Relaxed structures from a DFT study of O on Si's site in Si (Fd-3m)

They can include metastable forms and reference structures, such as a clean host or a free molecule. Learned potentials proposed many of the starting structures, and made any amorphous part.

A periodic cell (OSi255, charge +1, net moment 1 μB), relaxed in HSE06:
256
Lattice="-10.8781 10.8781 10.8781 10.8781 -10.8781 10.8781 10.8781 10.8781 -10.8781" pbc="T T T"
Si 10.873 10.875 -10.866
Si 12.224 9.508 -6.808
Si 9.511 12.238 -6.804
Si 13.591 8.153 -5.452
Si 10.871 10.873 -5.45
Si 8.145 8.145 -5.446
Si 8.154 13.597 -5.443
Si 6.79 6.784 -4.086
Si 12.228 6.793 -4.096
Si 4.08 9.515 -4.076
Si 9.508 9.513 -4.095
Si 6.788 12.24 -4.089
Si 4.075 14.959 -4.074
Si 5.434 2.717 -2.71
Si 10.869 2.723 -2.72
Si 2.716 5.43 -2.718
Si 8.155 5.437 -2.72
Si 13.584 5.43 -2.737
Si 5.441 8.151 -2.72
Si 10.866 8.151 -2.74
Si 2.719 10.878 -2.72
Si 8.145 10.872 -2.739
Si 5.437 13.597 -2.719
Si 2.72 16.324 -2.714
Si 9.514 1.363 -1.358
Si 14.956 1.359 -1.36
Si 6.798 4.081 -1.357
Si 12.232 4.086 -1.357
Si 17.675 4.077 -1.361
Si 4.081 6.794 -1.36
Si 9.517 6.801 -1.362
Si 1.36 9.519 -1.36
Si 6.805 9.516 -1.359
Si 4.078 12.237 -1.359
Si 9.502 12.249 -1.393
Si 1.356 14.961 -1.358
Si 6.797 14.955 -1.359
Si 4.079 1.361 -1.345
Si 20.385 1.36 -1.339
Si 1.359 4.09 -1.339
Si 4.078 17.666 -1.337
Si 13.556 8.133 -0.05
Si 5.442 0.004 0.012
Si 10.877 0.001 -0.001
Si 2.721 2.724 0.012
Si 8.162 2.729 0.005
Si 13.594 2.72 -0.004
Si 19.025 2.721 0.012
Si -0.002 5.45 0.012
Si 5.447 5.445 0.005
Si 16.309 5.435 -0.003
Si 10.881 5.457 0.006
Si 2.72 8.158 -0.002
Si 8.175 8.166 0.008
Si 5.441 10.876 -0.003
Si 10.852 10.862 -0.045
Si 2.718 13.598 -0.001
Si 8.158 13.592 -0.003
Si 5.441 16.306 0.012
Si 2.715 19.033 0.012
Si 4.078 -1.359 1.364
Si 9.526 -1.359 1.366
Si 1.356 1.363 1.364
Si 6.805 1.368 1.365
Si 12.236 1.362 1.358
Si 17.667 1.358 1.365
Si 4.086 4.087 1.364
Si 9.526 4.094 1.363
Si 14.952 4.078 1.36
Si 1.361 6.808 1.365
Si 6.812 6.809 1.362
Si 12.243 6.816 1.38
Si -1.359 9.523 1.36
Si 4.081 9.519 1.358
Si 9.542 9.53 1.371
Si 1.357 12.239 1.358
Si 6.801 12.234 1.359
Si 4.078 14.949 1.366
Si 1.351 17.67 1.365
Si 5.44 -2.721 2.72
Si 10.884 -2.722 2.722
Si 2.717 0.002 2.722
Si 8.164 0.004 2.72
Si 13.595 -0.001 2.716
Si 19.029 -0.004 2.72
Si -0.005 2.724 2.721
Si 5.463 2.745 2.722
Si 10.882 2.727 2.718
Si 16.31 2.719 2.723
Si -2.724 5.443 2.728
Si 2.723 5.446 2.72
Si 13.601 5.441 2.722
Si 8.221 5.504 2.725
Si -0.001 8.165 2.723
Si 5.446 8.165 2.718
Si 11.044 8.329 2.738
Si -2.722 10.874 2.722
Si 2.719 10.88 2.716
Si 8.166 10.883 2.721
Si -0.008 13.593 2.718
Si 5.44 13.591 2.722
Si 2.715 16.31 2.72
Si -0.026 19.012 2.722
Si 6.803 -1.359 4.073
Si 12.242 -1.362 4.081
Si 17.668 -1.365 4.077
Si 4.089 1.373 4.07
Si 9.524 1.365 4.077
Si 14.948 1.36 4.08
Si 1.359 4.086 4.074
Si 6.838 4.121 4.073
Si 12.237 4.086 4.083
Si 17.67 4.08 4.08
Si -1.361 6.805 4.08
Si 4.084 6.807 4.077
Si 14.947 6.792 4.098
Si 9.618 6.901 4.068
Si -4.073 9.528 4.098
Si 1.358 9.527 4.08
Si 6.807 9.522 4.08
Si -1.367 12.237 4.083
Si 4.081 12.233 4.081
Si 1.354 14.951 4.077
Si 6.801 14.952 4.078
Si -1.402 17.637 4.073
Si 4.078 17.672 4.073
Si 10.874 -5.441 5.445
Si 8.161 -2.719 5.433
Si 13.599 -2.723 5.442
Si 5.444 0.006 5.426
Si 10.882 0.004 5.436
Si 16.309 -0.003 5.434
Si 2.723 2.726 5.428
Si 8.17 2.734 5.431
Si 13.594 2.722 5.443
Si 0 5.443 5.435
Si 5.452 5.452 5.432
Si 10.889 5.463 5.435
Si 2.722 8.166 5.434
Si 8.181 8.173 5.435
Si -0.004 10.881 5.443
Si 5.442 10.876 5.442
Si -2.744 13.586 5.435
Si 2.715 13.593 5.436
Si -0.016 16.305 5.431
Si 5.437 16.313 5.433
Si -5.435 5.438 5.45
Si -2.719 8.154 5.45
Si -5.458 10.847 5.472
Si 9.516 -6.797 6.809
Si 6.803 -4.084 6.786
Si 12.239 -4.083 6.801
Si 4.078 -1.359 6.774
Si 9.523 -1.363 6.792
Si 1.355 1.364 6.776
Si 6.804 1.369 6.782
Si 12.234 1.362 6.803
Si -1.365 4.083 6.788
Si 4.084 4.089 6.783
Si 9.523 4.095 6.793
Si -4.079 6.797 6.812
Si 1.357 6.809 6.789
Si 6.813 6.807 6.792
Si 12.24 6.812 6.804
Si -1.362 9.522 6.804
Si 4.081 9.517 6.802
Si 9.536 9.523 6.798
Si -4.093 12.235 6.804
Si 1.357 12.24 6.803
Si 6.802 12.236 6.801
Si -1.376 14.951 6.793
Si 4.082 14.952 6.792
Si -6.775 9.494 6.862
Si 5.437 -2.719 8.132
Si 2.718 0.001 8.126
Si 8.166 0.013 8.141
Si -0.002 2.721 8.138
Si 5.446 2.731 8.138
Si 2.725 5.452 8.14
Si 10.859 -8.141 8.201
Si 8.154 -5.435 8.162
Si 10.88 -2.719 8.158
Si 10.874 2.728 8.158
Si -2.716 5.435 8.163
Si 8.16 5.442 8.158
Si -5.421 8.14 8.205
Si 0 8.16 8.159
Si 5.446 8.156 8.159
Si 10.88 8.163 8.168
Si -8.159 10.878 8.179
Si -2.727 10.876 8.164
Si 2.719 10.878 8.158
Si 8.167 10.88 8.16
Si 5.437 13.595 8.158
Si 4.097 -4.094 9.485
Si 9.52 -4.078 9.517
Si 1.351 -1.352 9.475
Si 6.813 -1.378 9.485
Si 4.071 1.368 9.475
Si 9.511 1.364 9.521
Si 1.348 4.095 9.485
Si 6.795 4.08 9.516
Si -1.358 6.799 9.519
Si 4.081 6.792 9.519
Si 9.516 6.799 9.521
Si -9.52 9.518 9.533
Si -4.069 9.519 9.541
Si 1.36 9.518 9.519
Si 6.803 9.516 9.518
Si 5.464 0.041 10.828
Si 2.734 2.744 10.833
Si 8.162 -2.712 10.876
Si 10.877 0.003 10.874
Si 8.14 2.716 10.885
Si 0.005 5.439 10.875
Si 5.431 5.422 10.886
Si 10.868 5.435 10.883
Si -2.709 8.156 10.89
Si 2.721 8.156 10.875
Si 8.152 8.15 10.883
Si 5.439 10.876 10.876
Si 4.276 -1.557 12.006
Si 1.24 1.479 12.074
Si 9.512 -6.793 12.238
Si 6.8 -4.081 12.218
Si -1.36 4.078 12.226
Si 4.067 4.055 12.249
Si 9.502 4.071 12.241
Si -4.077 6.796 12.24
Si 1.363 6.796 12.237
Si 6.788 6.784 12.24
Si 4.078 9.516 12.236
Si 9.509 9.511 12.242
Si 6.781 1.354 12.258
Si 5.449 -2.73 13.641
Si 5.268 2.552 13.616
Si -0.003 2.722 13.614
Si -2.718 5.436 13.6
Si 2.714 5.431 13.599
Si 8.093 5.376 13.603
Si 5.432 8.151 13.596
O 2.749 -0.031 14.433
Si 6.696 3.978 14.946
Si 1.595 -1.136 15.022
Si 3.855 1.124 15.022
Si -1.357 1.358 14.968
Si 1.361 4.076 14.968
Si -1.356 6.796 14.956
Si 4.075 6.79 14.958
Si 2.75 -2.702 16.35
Si 0.024 0.032 16.339
Si -2.718 2.722 16.323
Si 2.687 2.695 16.339
Si 5.424 5.416 16.313
Si 1.337 1.382 17.736
Si 4.073 4.061 17.676

A periodic cell (OSi255), relaxed in r2SCAN:
256
Lattice="-10.8885 10.8885 10.8885 10.8885 -10.8885 10.8885 10.8885 10.8885 -10.8885" pbc="T T T"
Si 10.88 10.889 -10.87
Si 12.238 9.517 -6.815
Si 9.514 12.258 -6.813
Si 8.145 8.152 -5.461
Si 13.611 8.157 -5.463
Si 10.879 10.889 -5.463
Si 4.082 4.072 -4.058
Si 6.796 6.791 -4.089
Si 12.242 6.788 -4.116
Si 4.084 9.523 -4.08
Si 9.509 9.521 -4.116
Si 6.798 12.254 -4.096
Si 10.867 8.146 -2.778
Si 5.442 2.721 -2.696
Si 10.884 2.727 -2.719
Si 16.339 2.726 -2.726
Si 2.717 5.442 -2.707
Si 8.162 5.44 -2.723
Si 13.606 5.439 -2.745
Si 5.449 8.162 -2.719
Si 2.721 10.888 -2.723
Si 8.161 10.885 -2.744
Si 5.447 13.617 -2.726
Si 2.726 16.334 -2.707
Si 9.529 1.363 -1.354
Si 14.973 1.365 -1.365
Si 12.249 4.097 -1.361
Si 4.085 6.808 -1.354
Si 9.529 6.807 -1.372
Si 6.819 9.527 -1.361
Si 12.224 9.502 -1.438
Si 4.087 12.251 -1.365
Si 1.358 14.969 -1.354
Si 4.083 1.361 -1.333
Si 20.399 1.367 -1.331
Si 1.354 4.099 -1.331
Si 6.808 4.087 -1.349
Si 4.089 17.678 -1.331
Si 13.584 8.159 -0.07
Si 10.881 10.862 -0.07
Si 5.452 -0.001 0.018
Si 10.893 -0.002 0.001
Si 16.326 0.001 0.001
Si 2.72 2.73 0.018
Si 8.175 2.731 0.009
Si 13.612 2.731 -0.005
Si 19.035 2.735 0.015
Si -0.014 5.463 0.015
Si 5.452 5.454 0.009
Si 10.895 5.471 0.007
Si 2.72 8.172 0.002
Si 8.192 8.174 0.007
Si 5.453 10.891 -0.005
Si 2.723 13.605 0.001
Si -0.01 16.323 0.009
Si 5.457 16.313 0.015
Si 2.722 19.046 0.018
Si 4.095 -1.374 1.372
Si 9.543 -1.368 1.368
Si 20.404 -1.367 1.369
Si 1.348 1.373 1.372
Si 6.816 1.367 1.369
Si 12.255 1.366 1.356
Si 17.677 1.368 1.368
Si 4.088 4.094 1.369
Si 9.541 4.101 1.362
Si 14.963 4.101 1.36
Si 1.353 6.821 1.368
Si 6.823 6.82 1.362
Si 12.26 6.848 1.365
Si 4.088 9.534 1.356
Si 9.57 9.538 1.365
Si 1.355 12.243 1.357
Si 6.822 12.241 1.36
Si 4.089 14.956 1.368
Si 1.355 17.682 1.369
Si 2.721 0 2.721
Si 8.179 -0.001 2.722
Si 13.61 0 2.72
Si 19.041 0 2.722
Si -0.028 2.749 2.719
Si 5.467 2.745 2.724
Si 10.901 2.734 2.718
Si 16.318 2.735 2.724
Si 2.721 5.457 2.722
Si 8.224 5.503 2.725
Si 13.61 5.472 2.722
Si -0.014 8.18 2.725
Si 5.456 8.18 2.718
Si 2.721 10.888 2.72
Si 8.193 10.889 2.722
Si -0.013 13.597 2.718
Si 5.457 13.596 2.724
Si 2.722 16.319 2.722
Si -0.024 19.031 2.724
Si 11.044 8.322 2.76
Si 6.818 -1.37 4.075
Si 12.257 -1.367 4.084
Si 17.677 -1.367 4.074
Si 4.093 1.371 4.074
Si 9.543 1.366 4.074
Si 14.963 1.366 4.084
Si 1.352 4.096 4.075
Si 6.843 4.121 4.075
Si 12.257 4.1 4.083
Si -1.386 6.823 4.079
Si 4.088 6.822 4.074
Si 9.616 6.895 4.08
Si 1.355 9.535 4.084
Si 6.822 9.535 4.083
Si -1.379 12.241 4.083
Si 4.088 12.241 4.084
Si 1.355 14.955 4.074
Si -1.401 17.655 4.075
Si 4.091 17.68 4.075
Si 8.178 -2.736 5.432
Si 13.612 -2.732 5.448
Si 5.452 -0.001 5.425
Si 10.896 0 5.439
Si 16.324 -0.001 5.439
Si -2.735 2.735 5.432
Si 2.721 2.731 5.425
Si 8.186 2.736 5.427
Si 13.608 2.731 5.448
Si -0.014 5.457 5.432
Si 5.457 5.465 5.427
Si 10.904 5.468 5.446
Si -2.755 8.179 5.435
Si 2.722 8.174 5.439
Si 8.19 8.182 5.446
Si -0.01 10.89 5.448
Si 5.453 10.886 5.448
Si -2.747 13.594 5.446
Si 2.721 13.602 5.439
Si -0.014 16.312 5.427
Si -5.469 10.871 5.497
Si 9.53 -6.809 6.814
Si 6.81 -4.089 6.792
Si 12.248 -4.099 6.803
Si 4.084 -1.362 6.78
Si 9.533 -1.366 6.793
Si 1.359 1.362 6.78
Si 6.822 1.367 6.772
Si 12.247 1.365 6.808
Si -1.367 4.088 6.792
Si 4.089 4.1 6.772
Si 9.536 4.097 6.8
Si 14.972 4.099 6.803
Si -4.087 6.808 6.814
Si 1.355 6.812 6.793
Si 6.818 6.814 6.8
Si 12.25 6.816 6.83
Si -1.378 9.526 6.803
Si 4.086 9.526 6.808
Si 9.537 9.528 6.83
Si -4.094 12.248 6.83
Si 6.82 12.25 6.803
Si 1.357 12.25 6.808
Si -1.375 14.962 6.8
Si 4.087 14.964 6.793
Si -6.783 9.505 6.881
Si 5.444 -2.724 8.139
Si 2.722 0 8.133
Si 8.17 0.003 8.144
Si -0.002 2.723 8.139
Si 5.464 2.742 8.111
Si 2.725 5.448 8.144
Si 10.869 -8.148 8.217
Si 8.163 -5.442 8.165
Si 10.884 -2.729 8.162
Si 10.882 2.726 8.169
Si -2.721 5.442 8.165
Si 8.17 5.448 8.165
Si -5.426 8.147 8.217
Si -0.007 8.162 8.162
Si 5.447 8.161 8.169
Si 10.889 8.167 8.192
Si -8.167 10.888 8.201
Si -2.725 10.883 8.181
Si 2.721 10.888 8.166
Si 8.168 10.893 8.181
Si 6.798 -6.792 9.533
Si 4.084 -4.086 9.495
Si 9.513 -4.076 9.533
Si 6.806 -1.364 9.495
Si 12.245 -1.363 9.523
Si -1.364 1.363 9.495
Si 4.108 1.386 9.45
Si 9.512 1.361 9.528
Si -4.07 4.076 9.533
Si 1.358 4.085 9.495
Si 6.803 4.081 9.516
Si -1.355 6.791 9.533
Si 4.082 6.79 9.528
Si 9.523 6.801 9.54
Si 1.358 9.523 9.523
Si 6.802 9.524 9.534
Si -9.528 9.527 9.555
Si -4.068 9.52 9.558
Si 5.45 0.026 10.819
Si 2.748 2.729 10.819
Si 5.429 -5.421 10.887
Si 8.142 -2.708 10.887
Si 10.878 -0.003 10.883
Si -2.699 2.708 10.887
Si 8.139 2.714 10.895
Si 0.013 5.42 10.887
Si 5.436 5.417 10.895
Si -2.704 8.152 10.903
Si 2.719 8.157 10.883
Si 8.156 8.157 10.898
Si 3.874 -1.153 12.09
Si 1.569 1.152 12.091
Si 9.509 -1.353 12.249
Si 1.368 6.787 12.249
Si 4.076 9.522 12.245
Si 9.482 -6.761 12.258
Si 6.696 -3.975 12.256
Si 6.761 1.35 12.254
Si -1.253 3.974 12.256
Si 4.071 4.039 12.254
Si 9.508 4.068 12.251
Si -4.04 6.761 12.258
Si 6.79 6.787 12.251
O 2.721 -0.001 12.531
Si 8.096 -5.375 13.601
Si 5.263 -2.542 13.579
Si 8.138 -0.001 13.611
Si 0.18 2.541 13.579
Si 5.286 2.565 13.649
Si -2.653 5.374 13.601
Si 2.721 5.416 13.611
Si 8.107 5.385 13.614
Si -5.418 8.139 13.607
Si 0.013 8.153 13.613
Si 5.43 8.154 13.607
Si 6.787 -6.781 14.968
Si 4.064 -4.033 14.97
Si 6.754 -1.342 14.971
Si -1.311 1.342 14.97
Si 1.379 4.032 14.971
Si 6.715 3.993 14.968
Si -4.06 4.065 14.968
Si -1.344 6.781 14.968
Si 4.075 6.788 14.971
Si 1.56 -1.162 15.077
Si 3.881 1.159 15.076
Si 5.431 -5.413 16.324
Si -2.691 2.709 16.324
Si -5.432 5.431 16.32
Si 0.012 5.412 16.324
Si 5.427 5.419 16.334
Si 2.74 -2.698 16.385
Si 0.023 0.018 16.385
Si 2.704 2.698 16.385
Si 1.338 1.383 17.769

A periodic cell (OSi255), relaxed in HSE06:
256
Lattice="-10.8781 10.8781 10.8781 10.8781 -10.8781 10.8781 10.8781 10.8781 -10.8781" pbc="T T T"
Si 10.868 10.878 -10.859
Si 12.225 9.505 -6.813
Si 9.504 12.246 -6.81
Si 8.136 8.145 -5.458
Si 13.597 8.15 -5.462
Si 10.869 10.878 -5.462
Si 6.791 6.785 -4.086
Si 12.231 6.78 -4.117
Si 4.081 9.514 -4.076
Si 9.499 9.512 -4.117
Si 6.798 12.241 -4.086
Si 4.082 4.082 -4.043
Si 10.854 8.135 -2.784
Si 5.44 2.721 -2.689
Si 10.874 2.727 -2.716
Si 16.324 2.725 -2.725
Si 2.715 5.444 -2.696
Si 8.155 5.436 -2.72
Si 13.593 5.446 -2.734
Si 5.446 8.155 -2.716
Si 2.719 10.878 -2.721
Si 8.165 10.874 -2.734
Si 5.444 13.605 -2.725
Si 2.723 16.312 -2.696
Si 12.209 9.49 -1.453
Si 14.959 1.364 -1.366
Si 12.237 4.097 -1.359
Si 9.521 6.802 -1.372
Si 6.816 9.518 -1.359
Si 4.083 12.24 -1.365
Si 4.08 1.361 -1.332
Si 9.526 1.365 -1.348
Si 20.377 1.367 -1.325
Si 1.351 4.098 -1.325
Si 6.804 4.085 -1.345
Si 4.084 6.807 -1.348
Si 1.354 14.949 -1.348
Si 4.087 17.658 -1.325
Si 1.358 20.395 -1.332
Si 5.448 0 0.019
Si 10.887 -0.001 0.004
Si 16.307 0.001 0.004
Si 2.719 2.729 0.019
Si 8.172 2.734 0.012
Si 13.6 2.73 -0.006
Si 19.012 2.736 0.017
Si -0.017 5.463 0.017
Si 5.453 5.453 0.012
Si 10.891 5.473 0.007
Si 2.718 8.168 0.004
Si 8.192 8.172 0.007
Si 5.449 10.881 -0.006
Si 2.72 13.588 0.004
Si 5.455 16.294 0.017
Si 2.719 19.027 0.019
Si 9.536 -1.367 1.368
Si 20.382 -1.368 1.367
Si 1.346 1.373 1.37
Si 6.813 1.368 1.367
Si 12.248 1.366 1.357
Si 17.658 1.367 1.368
Si 4.087 4.094 1.367
Si 9.537 4.105 1.363
Si 14.948 4.1 1.358
Si 1.352 6.817 1.368
Si 6.824 6.818 1.363
Si 12.256 6.854 1.359
Si 4.085 9.528 1.357
Si 9.573 9.537 1.358
Si 1.353 12.228 1.357
Si 6.819 12.229 1.358
Si 4.086 14.939 1.368
Si 1.351 17.662 1.367
Si 2.719 0 2.718
Si 8.173 0 2.718
Si 13.597 0 2.722
Si 19.021 0 2.718
Si -0.029 2.748 2.715
Si 5.467 2.748 2.721
Si 10.894 2.734 2.715
Si 16.301 2.734 2.722
Si 2.719 5.454 2.718
Si 8.23 5.511 2.728
Si 13.596 5.471 2.717
Si -0.015 8.174 2.722
Si 5.453 8.175 2.715
Si 2.719 10.878 2.722
Si 8.19 10.877 2.717
Si -0.015 13.581 2.715
Si 5.453 13.582 2.722
Si 2.719 16.302 2.718
Si -0.029 19.008 2.721
Si 11.06 8.341 2.753
Si 6.812 -1.368 4.068
Si 12.243 -1.366 4.083
Si 17.658 -1.367 4.069
Si 4.092 1.372 4.065
Si 9.536 1.367 4.069
Si 14.951 1.366 4.083
Si 1.351 4.093 4.068
Si 6.844 4.125 4.068
Si 12.246 4.099 4.078
Si -1.383 6.816 4.076
Si 4.086 6.817 4.069
Si 9.628 6.909 4.074
Si 1.353 9.524 4.083
Si 6.818 9.527 4.078
Si -1.38 12.229 4.078
Si 4.085 12.232 4.083
Si 1.352 14.939 4.069
Si -1.406 17.631 4.069
Si 4.087 17.663 4.068
Si 8.169 -2.731 5.427
Si 13.599 -2.73 5.443
Si 5.448 0 5.416
Si 10.882 0.001 5.437
Si 16.312 -0.001 5.437
Si -2.731 2.731 5.427
Si 2.719 2.729 5.416
Si 8.18 2.733 5.42
Si 13.595 2.73 5.443
Si -0.012 5.45 5.427
Si 5.452 5.461 5.42
Si 10.892 5.463 5.441
Si -2.754 8.169 5.427
Si 2.72 8.163 5.437
Si 8.182 8.173 5.441
Si -0.011 10.88 5.443
Si 5.449 10.876 5.443
Si -2.744 13.583 5.441
Si 2.718 13.593 5.437
Si -0.014 16.295 5.42
Si -5.431 10.852 5.516
Si 9.521 -6.802 6.808
Si 6.802 -4.083 6.785
Si 12.237 -4.097 6.795
Si 4.079 -1.36 6.766
Si 9.518 -1.363 6.792
Si 1.359 1.36 6.766
Si 6.817 1.366 6.761
Si 12.235 1.364 6.802
Si -1.364 4.083 6.785
Si 4.085 4.098 6.761
Si 9.525 4.093 6.792
Si 14.957 4.097 6.795
Si -4.083 6.802 6.808
Si 1.356 6.799 6.792
Si 6.812 6.806 6.792
Si 12.234 6.795 6.836
Si -1.378 9.518 6.795
Si 4.083 9.516 6.802
Si 9.515 9.515 6.835
Si -4.076 12.241 6.836
Si 1.355 12.24 6.802
Si 6.816 12.238 6.795
Si -1.374 14.95 6.792
Si 4.082 14.957 6.792
Si -6.773 9.492 6.88
Si 5.436 -2.718 8.129
Si 2.719 0 8.117
Si 8.152 0.004 8.144
Si 0.001 2.718 8.129
Si 5.462 2.743 8.094
Si 2.723 5.432 8.144
Si 10.856 -8.137 8.216
Si 8.154 -5.435 8.157
Si 10.872 -2.727 8.153
Si 10.87 2.723 8.162
Si -2.716 5.435 8.157
Si 8.161 5.442 8.158
Si -5.418 8.137 8.216
Si -0.008 8.153 8.153
Si 5.442 8.151 8.162
Si 10.876 8.157 8.189
Si -8.159 10.878 8.194
Si -2.715 10.874 8.182
Si 2.719 10.878 8.157
Si 8.153 10.882 8.182
Si 4.107 1.388 9.425
Si 6.788 -6.781 9.523
Si 4.076 -4.06 9.495
Si 9.5 -4.069 9.523
Si 6.779 -1.357 9.495
Si 12.233 -1.362 9.513
Si -1.342 1.357 9.495
Si 9.5 1.36 9.519
Si -4.062 4.069 9.523
Si 1.362 4.06 9.495
Si 6.795 4.076 9.506
Si -1.35 6.781 9.523
Si 4.079 6.781 9.519
Si 9.512 6.793 9.533
Si 1.357 9.514 9.513
Si 6.79 9.513 9.531
Si -4.061 9.51 9.553
Si 2.692 -2.685 10.819
Si 0.034 -0.027 10.819
Si 5.404 0.027 10.819
Si 2.746 2.685 10.819
Si 5.42 -5.409 10.875
Si 8.128 -2.701 10.875
Si 10.867 -0.003 10.872
Si -2.69 2.701 10.875
Si 8.124 2.706 10.885
Si 0.018 5.409 10.875
Si 5.425 5.405 10.885
Si 10.864 5.425 10.89
Si -2.697 8.142 10.895
Si 2.716 8.148 10.872
Si 8.144 8.144 10.89
Si 3.802 -1.083 12.124
Si 1.637 1.082 12.124
Si 9.47 -6.751 12.246
Si 6.685 -3.966 12.243
Si 9.497 -1.351 12.236
Si 6.743 1.341 12.237
Si -1.247 3.966 12.243
Si 4.06 4.024 12.236
Si 9.492 4.06 12.241
Si -4.032 6.751 12.246
Si 1.368 6.778 12.236
Si 6.779 6.773 12.241
Si -6.786 9.505 12.248
Si 4.069 9.512 12.235
Si 5.242 -2.523 13.548
Si 0.196 2.523 13.548
Si 8.084 -5.366 13.591
Si 8.126 0.001 13.595
Si 5.256 2.537 13.631
Si -2.646 5.365 13.591
Si 2.72 5.407 13.595
Si 8.086 5.367 13.606
Si -5.411 8.13 13.593
Si 0.015 8.144 13.6
Si 5.422 8.144 13.593
O 2.72 -0.001 14.682
Si 4.063 -4.025 14.947
Si 6.744 -1.344 14.947
Si -1.306 1.345 14.947
Si 1.374 4.025 14.947
Si 6.781 -6.776 14.954
Si 6.688 3.969 14.952
Si -4.057 4.062 14.954
Si -1.343 6.776 14.954
Si 4.07 6.779 14.956
Si 1.568 -1.151 15.127
Si 3.87 1.151 15.127
Si 5.428 -5.405 16.305
Si -2.686 2.709 16.305
Si -5.428 5.428 16.305
Si 0.01 5.405 16.305
Si 5.424 5.415 16.319
Si 2.745 -2.728 16.394
Si -0.009 0.026 16.394
Si 2.693 2.728 16.394
Si 1.333 1.386 17.759
